Relaxed surfaces of SnPbCo2Ta2W2 (Cmcm)

Miller indices refer to the conventional cell with roughly a = 4.5 Å, b = 30.3 Å, c = 4.5 Å. A slab's termination, or an adsorbate's site, needn't be the most stable one. Unless it was free, the lattice is the bulk crystal's, which may come from another functional.

A (010) slab (8 Co, 4 Pb, 4 Sn, 8 Ta and 8 W atoms), relaxed in RPBE:
32
Lattice="4.5086 0 0 0 4.5083 0 0 0 42.3554" pbc="T T F"
Pb 2.254 3.381 7.492
Sn 0 1.127 8.015
Co 2.254 1.127 9.738
Co 0 3.381 9.74
Ta 2.254 3.381 11.019
Ta 0 1.127 11.059
W 2.254 1.127 12.764
W 0 3.381 12.765
W 0 1.127 14.302
W 2.254 3.381 14.303
Ta 2.254 1.127 16.043
Ta 0 3.381 15.999
Co 0 1.127 17.337
Co 2.254 3.381 17.34
Sn 0 3.381 19.015
Pb 2.254 1.127 19.605
Pb 0 3.381 22.75
Sn 2.254 1.127 23.34
Co 0 1.127 25.016
Co 2.254 3.381 25.018
Ta 0 3.381 26.312
Ta 2.254 1.127 26.356
W 0 1.127 28.052
W 2.254 3.381 28.054
W 2.254 1.127 29.59
W 0 3.381 29.591
Ta 0 1.127 31.336
Ta 2.254 3.381 31.296
Co 2.254 1.127 32.615
Co 0 3.381 32.617
Sn 2.254 3.381 34.34
Pb 0 1.127 34.864

A (010) slab with H added as an adsorbate (16 Co, 1 H, 8 Pb, 8 Sn, 16 Ta and 16 W atoms, net moment 0.9 μB), relaxed in RPBE with the first 32 atoms held:
65
Lattice="4.5086 4.5083 0 -4.5086 4.5083 0 0 0 42.3554" pbc="T T F"
Pb -2.254 3.381 6.242
Pb 2.254 3.381 6.242
Sn 0 1.127 6.765
Sn 0 5.635 6.765
Co 0 3.381 8.49
Co -2.254 5.635 8.488
Co 2.254 5.635 8.488
Co 0 7.889 8.49
Ta 0 1.127 9.809
Ta -2.254 3.381 9.769
Ta 2.254 3.381 9.769
Ta 0 5.635 9.809
W 0 3.381 11.515
W -2.254 5.635 11.514
W 2.254 5.635 11.514
W 0 7.889 11.515
W 0 1.127 13.052
W -2.254 3.381 13.053
W 2.254 3.381 13.053
W 0 5.635 13.052
Ta 0 3.381 14.749
Ta 0 7.889 14.749
Ta -2.254 5.635 14.793
Ta 2.254 5.635 14.793
Co 0 1.127 16.087
Co -2.254 3.381 16.09
Co 2.254 3.381 16.09
Co 0 5.635 16.087
Sn 0 3.381 17.765
Sn 0 7.889 17.765
Pb -2.254 5.635 18.355
Pb 2.254 5.635 18.355
Pb 0.075 3.457 21.524
Pb 0.072 7.966 21.524
Sn -2.178 5.713 22.122
Sn 2.331 5.716 22.122
Co 0.079 1.208 23.801
Co -2.175 3.463 23.804
Co 2.333 3.463 23.802
Co 0.079 5.717 23.801
Ta 0.079 3.462 25.094
Ta -2.176 5.717 25.137
Ta 2.333 5.716 25.137
Ta 0.079 7.971 25.094
W 0.078 1.208 26.835
W -2.176 3.462 26.837
W 2.333 3.462 26.834
W 0.078 5.716 26.835
W 0.075 3.462 28.379
W -2.176 5.713 28.379
W 2.333 5.72 28.379
W 0.082 7.97 28.379
Ta 2.333 3.462 30.047
Ta 0.078 1.208 30.113
Ta -2.175 3.463 30.11
Ta 0.079 5.716 30.113
Co 0.09 3.461 31.41
Co -2.176 5.728 31.409
Co 2.332 5.707 31.408
Co 0.069 7.969 31.409
Sn 2.336 3.466 32.973
Sn -2.176 3.462 33.178
Pb 0.084 1.213 33.579
Pb 0.078 5.716 33.579
H 2.335 3.465 34.732

A (010) slab (16 Co, 8 Pb, 8 Sn, 16 Ta and 16 W atoms, net moment 0.1 μB), relaxed in RPBE with the first 32 atoms held:
64
Lattice="4.5086 4.5083 0 -4.5086 4.5083 0 0 0 42.3554" pbc="T T F"
Pb -2.254 3.381 6.242
Pb 2.254 3.381 6.242
Sn 0 1.127 6.765
Sn 0 5.635 6.765
Co 0 3.381 8.49
Co -2.254 5.635 8.488
Co 2.254 5.635 8.488
Co 0 7.889 8.49
Ta 0 1.127 9.809
Ta -2.254 3.381 9.769
Ta 2.254 3.381 9.769
Ta 0 5.635 9.809
W 0 3.381 11.515
W -2.254 5.635 11.514
W 2.254 5.635 11.514
W 0 7.889 11.515
W 0 1.127 13.052
W -2.254 3.381 13.053
W 2.254 3.381 13.053
W 0 5.635 13.052
Ta 0 3.381 14.749
Ta 0 7.889 14.749
Ta -2.254 5.635 14.793
Ta 2.254 5.635 14.793
Co 0 1.127 16.087
Co -2.254 3.381 16.09
Co 2.254 3.381 16.09
Co 0 5.635 16.087
Sn 0 3.381 17.765
Sn 0 7.889 17.765
Pb -2.254 5.635 18.355
Pb 2.254 5.635 18.355
Pb 0.01 3.392 21.523
Pb 0.01 7.9 21.523
Sn -2.244 5.647 22.123
Sn 2.265 5.646 22.123
Co 0.011 1.139 23.801
Co -2.243 3.393 23.803
Co 2.266 3.393 23.803
Co 0.011 5.648 23.801
Ta 0.012 3.394 25.096
Ta -2.243 5.648 25.138
Ta 2.266 5.648 25.138
Ta 0.011 7.902 25.096
W 0.012 1.14 26.836
W -2.243 3.394 26.837
W 2.266 3.394 26.836
W 0.012 5.648 26.836
W 0.011 3.394 28.377
W -2.243 5.648 28.377
W 2.266 5.648 28.377
W 0.012 7.902 28.377
Ta 0.012 1.14 30.121
Ta -2.243 3.394 30.083
Ta 2.266 3.394 30.083
Ta 0.012 5.648 30.121
Co 0.012 3.394 31.401
Co -2.243 5.648 31.4
Co 2.266 5.648 31.4
Co 0.012 7.902 31.4
Sn -2.243 3.393 33.131
Sn 2.266 3.394 33.131
Pb 0.012 1.14 33.654
Pb 0.012 5.648 33.654
